Relaxed structures from a DFT study of O at the Σ5 (210)[001] symmetric tilt grain boundary in fcc Cu

They can include metastable forms and reference structures, such as a clean host or a free molecule. Learned potentials proposed many of the starting structures, and made any amorphous part.

A periodic cell (Cu180O), relaxed in r2SCAN with the first 30 atoms held:
181
Lattice="10.727 0 0 3.5757 7.9954 0 0 0 24.6857" pbc="T T T"
Cu 2.682 3.903 0
Cu 6.257 3.903 0
Cu 9.833 3.903 0
Cu 4.47 7.901 0
Cu 8.045 7.901 0
Cu 11.621 7.901 0
Cu 4.47 2.358 1.133
Cu 8.045 2.358 1.133
Cu 11.621 2.358 1.133
Cu 6.257 6.355 1.133
Cu 9.833 6.355 1.133
Cu 13.409 6.355 1.133
Cu 2.682 0.771 1.672
Cu 6.257 0.771 1.672
Cu 9.833 0.771 1.672
Cu 4.47 4.769 1.672
Cu 8.045 4.769 1.672
Cu 11.621 4.769 1.672
Cu 2.682 0.771 23.013
Cu 6.257 0.771 23.013
Cu 9.833 0.771 23.013
Cu 4.47 4.769 23.013
Cu 8.045 4.769 23.013
Cu 11.621 4.769 23.013
Cu 4.47 2.358 23.553
Cu 8.045 2.358 23.553
Cu 11.621 2.358 23.553
Cu 6.257 6.355 23.553
Cu 9.833 6.355 23.553
Cu 13.409 6.355 23.553
Cu 2.682 3.194 2.555
Cu 6.257 3.194 2.555
Cu 9.833 3.193 2.556
Cu 4.468 7.192 2.554
Cu 8.045 7.192 2.554
Cu 11.622 7.192 2.555
Cu 0.892 1.546 3.394
Cu 4.469 1.547 3.392
Cu 8.046 1.547 3.394
Cu 2.681 5.544 3.392
Cu 6.257 5.545 3.392
Cu 9.832 5.545 3.391
Cu 4.469 3.954 4.141
Cu 8.044 3.955 4.141
Cu 11.62 3.954 4.145
Cu 6.254 7.953 4.142
Cu 9.835 7.953 4.141
Cu 13.409 7.953 4.144
Cu 2.679 2.348 4.949
Cu 6.259 2.348 4.949
Cu 4.468 6.347 4.949
Cu 8.044 6.349 4.948
Cu 9.833 2.346 4.954
Cu 11.622 6.345 4.951
Cu 0.89 0.733 5.765
Cu 4.469 0.738 5.756
Cu 8.045 0.731 5.762
Cu 2.684 4.733 5.759
Cu 6.255 4.735 5.755
Cu 9.831 4.733 5.754
Cu 4.472 3.13 6.532
Cu 8.043 3.127 6.532
Cu 11.617 3.129 6.535
Cu 6.254 7.129 6.535
Cu 9.833 7.125 6.531
Cu 13.408 7.125 6.54
Cu 2.691 1.518 7.343
Cu 6.26 1.512 7.341
Cu 4.471 5.521 7.346
Cu 8.045 5.518 7.333
Cu 11.616 5.515 7.34
Cu 9.816 1.508 7.353
Cu 2.688 3.911 8.148
Cu 6.261 3.912 8.142
Cu 9.819 3.906 8.143
Cu 8.053 7.906 8.14
Cu 4.467 7.905 8.167
Cu 11.61 7.894 8.163
Cu 4.496 2.326 8.908
Cu 8.019 2.319 8.917
Cu 11.614 2.292 8.863
Cu 6.269 6.317 8.905
Cu 9.817 6.32 8.917
Cu 13.408 6.313 8.918
Cu 2.715 0.681 9.725
Cu 6.255 0.675 9.744
Cu 9.795 0.659 9.749
Cu 4.498 4.687 9.749
Cu 8.027 4.695 9.737
Cu 11.607 4.761 9.699
Cu 2.8 3.118 10.586
Cu 9.701 3.109 10.591
Cu 4.5 7.061 10.611
Cu 8.031 7.137 10.625
Cu 6.264 3.127 10.66
Cu 11.601 7.103 10.69
O 11.615 3.243 11.118
Cu 0.9 1.32 11.175
Cu 4.5 1.524 11.194
Cu 8.005 1.501 11.203
Cu 6.285 5.53 11.204
Cu 2.722 5.565 11.215
Cu 9.761 5.572 11.22
Cu 2.709 0.008 12.336
Cu 9.831 0.011 12.344
Cu 6.221 0.042 12.352
Cu 8.024 4.028 12.367
Cu 4.492 4.05 12.355
Cu 11.609 4.423 12.622
Cu 8.063 1.635 13.47
Cu 0.891 1.655 13.474
Cu 4.44 1.669 13.463
Cu 6.259 5.629 13.477
Cu 2.77 5.688 13.508
Cu 9.731 5.692 13.512
Cu 6.258 3.212 14.041
Cu 11.615 7.197 13.993
Cu 4.514 7.262 14.046
Cu 2.683 3.272 14.087
Cu 9.817 3.261 14.091
Cu 7.994 7.263 14.069
Cu 2.674 0.836 14.923
Cu 6.252 0.784 14.891
Cu 9.835 0.788 14.896
Cu 4.497 4.799 14.94
Cu 8.013 4.795 14.947
Cu 11.614 4.858 14.983
Cu 11.61 2.455 15.748
Cu 4.475 2.433 15.757
Cu 8.038 2.421 15.756
Cu 6.25 6.442 15.764
Cu 9.808 6.444 15.785
Cu 13.431 6.446 15.779
Cu 0.897 0.028 16.52
Cu 4.458 0.026 16.522
Cu 8.045 0.005 16.492
Cu 2.688 4.023 16.533
Cu 6.256 4.004 16.529
Cu 9.819 4.023 16.538
Cu 2.676 1.621 17.326
Cu 6.258 1.599 17.315
Cu 9.83 1.608 17.313
Cu 4.475 5.611 17.338
Cu 8.032 5.613 17.338
Cu 11.62 5.619 17.344
Cu 4.471 3.207 18.14
Cu 8.042 3.206 18.139
Cu 11.616 3.214 18.135
Cu 6.253 7.215 18.145
Cu 9.829 7.213 18.148
Cu 13.41 7.213 18.145
Cu 0.89 0.809 18.914
Cu 4.467 0.805 18.916
Cu 8.045 0.8 18.904
Cu 2.683 4.804 18.921
Cu 6.256 4.802 18.92
Cu 9.828 4.805 18.922
Cu 2.679 2.407 19.726
Cu 6.258 2.401 19.722
Cu 9.83 2.404 19.722
Cu 4.469 6.406 19.732
Cu 8.042 6.406 19.733
Cu 11.62 6.404 19.733
Cu 2.681 0.005 20.539
Cu 6.258 0.003 20.542
Cu 9.831 0.002 20.54
Cu 4.47 3.998 20.537
Cu 8.044 3.997 20.538
Cu 11.619 3.998 20.534
Cu 0.892 1.578 21.287
Cu 4.47 1.579 21.286
Cu 8.045 1.575 21.283
Cu 2.683 5.574 21.29
Cu 6.256 5.575 21.289
Cu 9.832 5.575 21.29
Cu 2.681 3.212 22.129
Cu 6.258 3.21 22.127
Cu 9.833 3.212 22.128
Cu 4.47 7.212 22.131
Cu 8.045 7.211 22.131
Cu 11.621 7.209 22.131

A periodic cell (Cu180O), relaxed in r2SCAN with the first 30 atoms held:
181
Lattice="10.727 0 0 3.5757 7.9954 0 0 0 24.6857" pbc="T T T"
Cu 2.682 3.903 0
Cu 6.257 3.903 0
Cu 9.833 3.903 0
Cu 4.47 7.901 0
Cu 8.045 7.901 0
Cu 11.621 7.901 0
Cu 4.47 2.358 1.133
Cu 8.045 2.358 1.133
Cu 11.621 2.358 1.133
Cu 6.257 6.355 1.133
Cu 9.833 6.355 1.133
Cu 13.409 6.355 1.133
Cu 2.682 0.771 1.672
Cu 6.257 0.771 1.672
Cu 9.833 0.771 1.672
Cu 4.47 4.769 1.672
Cu 8.045 4.769 1.672
Cu 11.621 4.769 1.672
Cu 2.682 0.771 23.013
Cu 6.257 0.771 23.013
Cu 9.833 0.771 23.013
Cu 4.47 4.769 23.013
Cu 8.045 4.769 23.013
Cu 11.621 4.769 23.013
Cu 4.47 2.358 23.553
Cu 8.045 2.358 23.553
Cu 11.621 2.358 23.553
Cu 6.257 6.355 23.553
Cu 9.833 6.355 23.553
Cu 13.409 6.355 23.553
Cu 2.682 3.191 2.554
Cu 6.258 3.193 2.555
Cu 9.833 3.191 2.558
Cu 4.47 7.188 2.557
Cu 8.047 7.189 2.557
Cu 11.62 7.19 2.556
Cu 0.892 1.54 3.394
Cu 4.471 1.542 3.393
Cu 8.046 1.541 3.395
Cu 2.679 5.54 3.393
Cu 6.259 5.541 3.396
Cu 9.834 5.54 3.397
Cu 11.621 3.948 4.144
Cu 4.467 3.95 4.142
Cu 8.046 3.951 4.145
Cu 6.258 7.947 4.146
Cu 9.833 7.945 4.149
Cu 13.407 7.944 4.145
Cu 2.682 2.342 4.949
Cu 6.258 2.344 4.947
Cu 9.831 2.34 4.953
Cu 4.466 6.338 4.953
Cu 8.048 6.34 4.958
Cu 11.619 6.337 4.955
Cu 0.899 0.72 5.765
Cu 4.472 0.726 5.76
Cu 8.036 0.719 5.767
Cu 2.678 4.726 5.763
Cu 6.258 4.726 5.762
Cu 9.835 4.721 5.768
Cu 4.468 3.123 6.532
Cu 8.043 3.112 6.537
Cu 11.622 3.115 6.538
Cu 6.257 7.114 6.538
Cu 13.402 7.109 6.545
Cu 9.838 7.109 6.552
Cu 2.691 1.511 7.343
Cu 6.248 1.51 7.343
Cu 9.83 1.474 7.311
Cu 4.469 5.51 7.349
Cu 8.045 5.497 7.354
Cu 11.62 5.506 7.365
Cu 9.833 3.932 8.133
Cu 8.051 7.881 8.134
Cu 2.694 3.913 8.159
Cu 6.244 3.903 8.157
Cu 4.472 7.901 8.168
Cu 11.608 7.895 8.182
Cu 4.468 2.328 8.918
Cu 7.971 2.303 8.914
Cu 11.698 2.3 8.911
Cu 6.264 6.311 8.912
Cu 13.407 6.329 8.922
Cu 9.825 6.292 8.953
Cu 2.751 0.653 9.723
Cu 6.196 0.664 9.72
O 9.837 2.645 9.699
Cu 9.815 0.611 9.829
Cu 4.475 4.7 9.75
Cu 7.991 4.684 9.768
Cu 11.669 4.688 9.777
Cu 4.5 7.116 10.633
Cu 6.217 3.134 10.673
Cu 2.731 3.156 10.663
Cu 11.546 7.042 10.706
Cu 8.084 7.062 10.68
Cu 7.872 1.418 11.197
Cu 1.079 1.46 11.198
Cu 4.465 1.51 11.204
Cu 9.817 5.338 11.194
Cu 2.719 5.586 11.206
Cu 6.234 5.55 11.211
Cu 9.83 2.78 11.721
Cu 9.841 0.094 12.342
Cu 6.196 0.026 12.381
Cu 4.465 4.055 12.359
Cu 7.912 4.146 12.409
Cu 11.751 4.163 12.394
Cu 6.304 7.993 12.355
Cu 0.862 1.735 13.447
Cu 8.072 1.725 13.446
Cu 4.458 1.656 13.473
Cu 2.721 5.697 13.482
Cu 6.208 5.677 13.49
Cu 9.833 5.683 13.45
Cu 4.466 7.298 14.044
Cu 11.63 7.27 14.009
Cu 2.7 3.263 14.068
Cu 6.227 3.253 14.069
Cu 9.832 3.313 14.098
Cu 8.03 7.241 14.061
Cu 2.661 0.834 14.901
Cu 6.271 0.824 14.893
Cu 9.828 0.836 14.913
Cu 4.462 4.827 14.941
Cu 8.025 4.837 14.926
Cu 11.638 4.846 14.92
Cu 9.836 6.45 15.739
Cu 4.466 2.446 15.757
Cu 8.036 2.459 15.754
Cu 11.622 2.463 15.756
Cu 6.244 6.461 15.766
Cu 13.41 6.467 15.757
Cu 0.888 0.045 16.513
Cu 4.469 0.035 16.502
Cu 8.043 0.036 16.499
Cu 2.681 4.036 16.522
Cu 6.251 4.034 16.522
Cu 9.832 4.04 16.517
Cu 2.68 1.627 17.319
Cu 6.256 1.624 17.314
Cu 9.829 1.634 17.316
Cu 4.464 5.632 17.331
Cu 8.043 5.631 17.323
Cu 11.621 5.629 17.324
Cu 4.468 3.225 18.135
Cu 8.043 3.227 18.136
Cu 11.62 3.228 18.138
Cu 6.255 7.228 18.137
Cu 9.833 7.222 18.125
Cu 13.405 7.228 18.136
Cu 0.891 0.82 18.908
Cu 4.47 0.816 18.905
Cu 8.043 0.818 18.904
Cu 2.679 4.816 18.914
Cu 6.256 4.818 18.912
Cu 9.832 4.816 18.91
Cu 2.681 2.415 19.722
Cu 6.257 2.415 19.72
Cu 9.831 2.416 19.722
Cu 4.468 6.416 19.727
Cu 8.045 6.415 19.723
Cu 11.619 6.414 19.725
Cu 2.682 0.011 20.534
Cu 6.258 0.008 20.53
Cu 9.831 0.01 20.535
Cu 4.469 4.007 20.535
Cu 8.045 4.007 20.534
Cu 11.62 4.007 20.537
Cu 0.893 1.583 21.284
Cu 4.471 1.582 21.284
Cu 8.044 1.583 21.283
Cu 2.682 5.581 21.286
Cu 6.258 5.581 21.285
Cu 9.832 5.581 21.284
Cu 2.682 3.214 22.127
Cu 6.258 3.215 22.127
Cu 9.832 3.215 22.128
Cu 4.47 7.214 22.129
Cu 8.046 7.213 22.128
Cu 11.62 7.214 22.129

A slab (Cu180O), relaxed in r2SCAN with the first 30 atoms held:
181
Lattice="10.727 0 0 3.5757 7.9954 0 0 0 36.25" pbc="T T F"
Cu 2.678 0.809 16.051
Cu 6.254 0.809 16.051
Cu 9.829 0.809 16.051
Cu 4.466 4.806 16.051
Cu 8.042 4.806 16.051
Cu 11.617 4.806 16.051
Cu 4.466 2.399 16.594
Cu 8.042 2.399 16.594
Cu 11.617 2.399 16.594
Cu 6.254 6.396 16.594
Cu 9.829 6.396 16.594
Cu 13.405 6.396 16.594
Cu 2.678 3.949 17.728
Cu 6.254 3.949 17.728
Cu 9.829 3.949 17.728
Cu 4.466 7.947 17.728
Cu 8.042 7.947 17.728
Cu 11.617 7.947 17.728
Cu 4.466 2.401 18.861
Cu 8.042 2.401 18.861
Cu 11.617 2.401 18.861
Cu 6.254 6.399 18.861
Cu 9.829 6.399 18.861
Cu 13.405 6.399 18.861
Cu 2.678 0.811 19.405
Cu 6.254 0.811 19.405
Cu 9.829 0.811 19.405
Cu 4.466 4.809 19.405
Cu 8.042 4.809 19.405
Cu 11.617 4.809 19.405
Cu 0.887 1.621 6.489
Cu 4.462 1.621 6.488
Cu 8.038 1.621 6.489
Cu 2.675 5.619 6.489
Cu 6.25 5.619 6.489
Cu 9.826 5.619 6.489
Cu 2.675 3.202 7.162
Cu 6.25 3.202 7.162
Cu 9.826 3.202 7.163
Cu 4.463 7.2 7.162
Cu 8.038 7.2 7.162
Cu 11.614 7.2 7.162
Cu 2.675 0.787 7.911
Cu 6.25 0.786 7.91
Cu 9.826 0.787 7.911
Cu 4.463 4.784 7.911
Cu 8.038 4.784 7.911
Cu 11.614 4.785 7.911
Cu 4.463 2.421 8.766
Cu 8.038 2.421 8.766
Cu 11.614 2.421 8.766
Cu 6.251 6.418 8.766
Cu 9.826 6.418 8.766
Cu 13.402 6.419 8.766
Cu 0.888 0.016 9.559
Cu 4.463 0.016 9.559
Cu 8.039 0.016 9.559
Cu 2.675 4.014 9.559
Cu 6.251 4.014 9.559
Cu 9.826 4.014 9.559
Cu 2.676 1.606 10.349
Cu 6.252 1.606 10.349
Cu 9.828 1.606 10.35
Cu 4.464 5.603 10.35
Cu 8.04 5.603 10.35
Cu 11.615 5.604 10.349
Cu 4.465 3.205 11.157
Cu 8.04 3.205 11.157
Cu 11.616 3.205 11.157
Cu 6.252 7.203 11.157
Cu 9.828 7.203 11.156
Cu 13.404 7.203 11.157
Cu 0.889 0.811 11.951
Cu 4.465 0.811 11.951
Cu 8.04 0.811 11.951
Cu 2.677 4.808 11.951
Cu 6.252 4.809 11.951
Cu 9.828 4.809 11.951
Cu 2.677 2.416 12.756
Cu 6.252 2.417 12.756
Cu 9.828 2.417 12.756
Cu 4.464 6.414 12.756
Cu 8.04 6.414 12.756
Cu 11.615 6.414 12.756
Cu 2.677 0.017 13.564
Cu 6.252 0.017 13.563
Cu 9.828 0.017 13.563
Cu 4.465 4.015 13.564
Cu 8.04 4.015 13.563
Cu 11.616 4.015 13.563
Cu 0.889 1.601 14.326
Cu 4.465 1.602 14.326
Cu 8.04 1.601 14.326
Cu 2.677 5.599 14.326
Cu 6.253 5.599 14.326
Cu 9.828 5.599 14.327
Cu 2.678 3.24 15.161
Cu 6.254 3.24 15.162
Cu 9.829 3.24 15.162
Cu 4.466 7.239 15.162
Cu 8.042 7.239 15.162
Cu 11.617 7.238 15.162
Cu 2.678 3.241 20.294
Cu 6.254 3.241 20.296
Cu 9.829 3.241 20.294
Cu 4.467 7.238 20.296
Cu 8.042 7.238 20.296
Cu 11.616 7.239 20.295
Cu 0.89 1.603 21.131
Cu 4.466 1.603 21.131
Cu 8.04 1.603 21.131
Cu 2.676 5.6 21.132
Cu 6.254 5.601 21.133
Cu 9.83 5.601 21.133
Cu 2.678 0.021 21.887
Cu 6.252 0.021 21.89
Cu 9.828 0.02 21.887
Cu 4.465 4.019 21.885
Cu 8.04 4.019 21.887
Cu 11.615 4.018 21.887
Cu 2.676 2.421 22.701
Cu 6.253 2.42 22.703
Cu 9.828 2.42 22.7
Cu 4.463 6.417 22.704
Cu 8.042 6.416 22.705
Cu 11.614 6.417 22.706
Cu 0.888 0.814 23.506
Cu 4.464 0.817 23.507
Cu 8.04 0.816 23.505
Cu 2.675 4.812 23.509
Cu 6.254 4.81 23.509
Cu 9.826 4.809 23.51
Cu 4.464 3.213 24.289
Cu 8.041 3.213 24.294
Cu 11.613 3.214 24.293
Cu 6.253 7.208 24.289
Cu 9.827 7.209 24.297
Cu 13.402 7.211 24.293
Cu 2.671 1.615 25.102
Cu 6.253 1.614 25.105
Cu 9.829 1.613 25.101
Cu 4.464 5.606 25.105
Cu 8.043 5.606 25.112
Cu 11.61 5.608 25.111
Cu 0.89 0.01 25.897
Cu 4.46 0.013 25.888
Cu 8.038 0.014 25.894
Cu 2.671 4.007 25.901
Cu 6.253 4.005 25.907
Cu 9.827 4.006 25.918
Cu 4.459 2.429 26.697
Cu 8.039 2.429 26.703
Cu 11.615 2.43 26.702
Cu 6.252 6.418 26.692
Cu 9.823 6.419 26.72
Cu 13.401 6.421 26.691
Cu 2.679 0.826 27.478
Cu 6.237 0.835 27.476
Cu 9.832 0.825 27.48
Cu 4.462 4.819 27.484
Cu 8.034 4.818 27.507
Cu 11.615 4.829 27.504
Cu 9.835 3.173 28.341
Cu 4.468 7.177 28.339
Cu 8.034 7.205 28.323
Cu 11.609 7.21 28.33
Cu 2.662 3.209 28.358
Cu 6.25 3.191 28.378
Cu 0.921 1.579 29.069
Cu 4.429 1.626 29.083
Cu 8.032 1.594 29.063
Cu 2.673 5.601 29.081
Cu 6.25 5.588 29.083
Cu 9.825 5.705 29.138
Cu 2.682 0.003 29.764
Cu 9.834 0.022 29.753
Cu 6.229 0.109 29.762
Cu 4.452 4.036 29.776
Cu 8.017 3.994 29.834
Cu 11.641 3.998 29.835
O 9.829 4.214 30.347

A slab (Cu180O), relaxed in r2SCAN with the first 30 atoms held:
181
Lattice="10.727 0 0 3.5757 7.9954 0 0 0 36.25" pbc="T T F"
Cu 2.678 0.809 16.051
Cu 6.254 0.809 16.051
Cu 9.829 0.809 16.051
Cu 4.466 4.806 16.051
Cu 8.042 4.806 16.051
Cu 11.617 4.806 16.051
Cu 4.466 2.399 16.594
Cu 8.042 2.399 16.594
Cu 11.617 2.399 16.594
Cu 6.254 6.396 16.594
Cu 9.829 6.396 16.594
Cu 13.405 6.396 16.594
Cu 2.678 3.949 17.728
Cu 6.254 3.949 17.728
Cu 9.829 3.949 17.728
Cu 4.466 7.947 17.728
Cu 8.042 7.947 17.728
Cu 11.617 7.947 17.728
Cu 4.466 2.401 18.861
Cu 8.042 2.401 18.861
Cu 11.617 2.401 18.861
Cu 6.254 6.399 18.861
Cu 9.829 6.399 18.861
Cu 13.405 6.399 18.861
Cu 2.678 0.811 19.405
Cu 6.254 0.811 19.405
Cu 9.829 0.811 19.405
Cu 4.466 4.809 19.405
Cu 8.042 4.809 19.405
Cu 11.617 4.809 19.405
Cu 0.887 1.621 6.489
Cu 4.463 1.62 6.49
Cu 8.038 1.62 6.489
Cu 2.675 5.618 6.49
Cu 6.251 5.618 6.489
Cu 9.825 5.618 6.489
Cu 2.675 3.202 7.163
Cu 6.25 3.202 7.163
Cu 9.825 3.202 7.162
Cu 4.462 7.2 7.163
Cu 8.038 7.2 7.162
Cu 11.614 7.199 7.163
Cu 2.675 0.786 7.912
Cu 6.25 0.786 7.912
Cu 9.826 0.786 7.911
Cu 4.463 4.784 7.912
Cu 8.038 4.784 7.911
Cu 11.613 4.784 7.911
Cu 4.463 2.421 8.767
Cu 8.038 2.42 8.766
Cu 11.614 2.42 8.766
Cu 6.251 6.418 8.767
Cu 9.826 6.418 8.766
Cu 13.402 6.418 8.767
Cu 0.887 0.016 9.56
Cu 4.463 0.016 9.559
Cu 8.039 0.016 9.56
Cu 2.675 4.014 9.559
Cu 6.251 4.014 9.559
Cu 9.826 4.014 9.559
Cu 2.676 1.606 10.35
Cu 9.828 1.606 10.35
Cu 8.04 5.603 10.35
Cu 11.615 5.603 10.35
Cu 6.252 1.605 10.35
Cu 4.464 5.603 10.35
Cu 4.465 3.205 11.157
Cu 8.04 3.205 11.157
Cu 11.616 3.205 11.157
Cu 6.252 7.203 11.157
Cu 9.828 7.203 11.157
Cu 13.404 7.203 11.157
Cu 0.889 0.811 11.952
Cu 4.465 0.811 11.952
Cu 8.04 0.811 11.952
Cu 2.677 4.808 11.952
Cu 6.252 4.808 11.952
Cu 9.828 4.808 11.951
Cu 2.676 2.416 12.756
Cu 6.252 2.417 12.757
Cu 9.828 2.416 12.756
Cu 4.464 6.414 12.757
Cu 8.04 6.414 12.756
Cu 11.616 6.414 12.756
Cu 2.677 0.017 13.564
Cu 6.252 0.017 13.564
Cu 9.828 0.017 13.564
Cu 4.464 4.015 13.564
Cu 8.04 4.015 13.563
Cu 11.616 4.014 13.563
Cu 0.889 1.601 14.327
Cu 4.465 1.601 14.326
Cu 8.04 1.601 14.326
Cu 2.677 5.599 14.326
Cu 6.253 5.599 14.326
Cu 9.828 5.599 14.326
Cu 2.678 3.24 15.162
Cu 6.254 3.241 15.162
Cu 9.83 3.241 15.161
Cu 4.466 7.238 15.163
Cu 8.041 7.238 15.162
Cu 11.617 7.238 15.162
Cu 2.678 3.24 20.295
Cu 6.255 3.24 20.296
Cu 9.83 3.24 20.296
Cu 4.466 7.238 20.294
Cu 8.041 7.238 20.294
Cu 11.617 7.237 20.296
Cu 0.891 1.602 21.132
Cu 4.464 1.601 21.132
Cu 8.041 1.602 21.133
Cu 2.677 5.599 21.13
Cu 6.253 5.599 21.131
Cu 9.829 5.599 21.131
Cu 2.676 0.019 21.887
Cu 6.253 0.02 21.885
Cu 9.828 0.019 21.886
Cu 4.464 4.016 21.886
Cu 8.041 4.017 21.887
Cu 11.616 4.017 21.89
Cu 2.675 2.417 22.705
Cu 6.251 2.417 22.704
Cu 9.83 2.416 22.705
Cu 4.464 6.415 22.7
Cu 8.04 6.417 22.7
Cu 11.616 6.415 22.702
Cu 0.887 0.808 23.509
Cu 4.463 0.812 23.508
Cu 8.042 0.81 23.508
Cu 2.677 4.81 23.504
Cu 6.251 4.809 23.505
Cu 9.828 4.812 23.506
Cu 4.463 3.21 24.293
Cu 8.041 3.207 24.288
Cu 11.615 3.208 24.297
Cu 6.25 7.209 24.292
Cu 9.828 7.208 24.289
Cu 13.405 7.207 24.293
Cu 2.671 1.606 25.11
Cu 6.252 1.605 25.104
Cu 9.831 1.604 25.111
Cu 4.465 5.607 25.1
Cu 8.035 5.609 25.101
Cu 11.617 5.608 25.105
Cu 0.888 0.004 25.917
Cu 4.459 0.005 25.9
Cu 8.041 0.003 25.907
Cu 2.674 4.008 25.894
Cu 6.254 4.003 25.897
Cu 9.823 4.007 25.888
Cu 4.462 2.419 26.69
Cu 8.04 2.416 26.691
Cu 11.611 2.417 26.719
Cu 6.252 6.423 26.701
Cu 9.822 6.422 26.697
Cu 13.403 6.422 26.702
Cu 2.676 0.826 27.503
Cu 6.25 0.817 27.483
Cu 9.822 0.815 27.506
Cu 4.469 4.817 27.479
Cu 8.043 4.818 27.477
Cu 11.601 4.828 27.475
Cu 2.67 3.207 28.328
Cu 6.256 3.174 28.338
Cu 9.822 3.203 28.322
Cu 4.472 7.165 28.339
Cu 8.025 7.202 28.357
Cu 11.614 7.184 28.378
Cu 4.461 1.598 29.08
Cu 8.038 1.585 29.082
Cu 0.886 1.702 29.138
Cu 2.67 5.587 29.062
Cu 6.284 5.572 29.068
Cu 9.793 5.619 29.082
Cu 6.24 0.033 29.775
Cu 4.471 4.014 29.751
Cu 8.046 3.995 29.763
Cu 11.593 4.102 29.761
Cu 6.277 7.99 29.834
Cu 13.382 7.986 29.834
O 0.89 0.213 30.348
